Relaxed structures from a DFT study of the recoil ejection of H from the surface of initially bare Cu(111), then modified (added H: 4.6 per nm²)

They can include metastable forms, forms that only their symmetry keeps from distorting, and reference structures, such as a clean host or a free molecule. Many lattices were held, and may come from another functional. Learned potentials proposed many of the starting structures, and made any amorphous part.

A slab (60 Cu and 3 H atoms), relaxed in r2SCAN with the first 24 atoms held:
63
Lattice="8.7209 0 0 -4.3605 7.5525 0 0 0 23.2" pbc="T T F"
Cu 2.907 0 2
Cu 7.267 0 2
Cu 0.727 1.259 2
Cu 5.087 1.259 2
Cu -1.454 2.518 2
Cu 2.907 2.518 2
Cu 0.727 3.776 2
Cu 5.087 3.776 2
Cu -1.454 5.035 2
Cu 2.907 5.035 2
Cu -3.634 6.294 2
Cu 0.727 6.294 2
Cu 1.454 0 4.056
Cu 5.814 0 4.056
Cu -0.727 1.259 4.056
Cu 3.634 1.259 4.056
Cu 1.453 2.518 4.056
Cu 5.814 2.518 4.056
Cu -0.727 3.776 4.056
Cu 3.634 3.776 4.056
Cu -2.907 5.035 4.056
Cu 1.453 5.035 4.056
Cu -0.727 6.294 4.056
Cu 3.634 6.294 4.056
Cu 0 -0.001 6.12
Cu 2.178 1.255 6.117
Cu 6.538 1.26 6.105
Cu 0.001 2.518 6.12
Cu 4.359 2.516 6.114
Cu 2.18 3.771 6.139
Cu 6.538 3.771 6.114
Cu 0.004 5.031 6.108
Cu 4.358 5.031 6.116
Cu -2.185 6.294 6.104
Cu 2.175 6.288 6.108
Cu 0 7.55 6.117
Cu -1.444 5.047 8.147
Cu 0.72 1.255 8.198
Cu 5.093 1.255 8.192
Cu -1.453 2.515 8.2
Cu 2.915 2.499 8.2
Cu 0.722 3.778 8.198
Cu 5.093 3.776 8.195
Cu 2.908 5.043 8.196
Cu 0.724 6.294 8.21
Cu 5.085 6.29 8.206
Cu -1.454 7.538 8.191
Cu 2.884 7.551 8.155
Cu 1.445 0.01 10.223
Cu 1.45 2.507 10.23
Cu 5.805 2.523 10.224
Cu 3.638 3.77 10.227
Cu 1.474 4.993 10.228
Cu 3.633 1.251 10.27
Cu 7.979 1.254 10.26
Cu -0.731 3.777 10.259
Cu -2.902 5.039 10.253
Cu -0.723 6.285 10.347
Cu 3.628 6.295 10.254
Cu 1.452 7.542 10.35
H -1.483 4.996 11.224
H 2.936 7.532 11.224
H 4.347 0.034 11.256
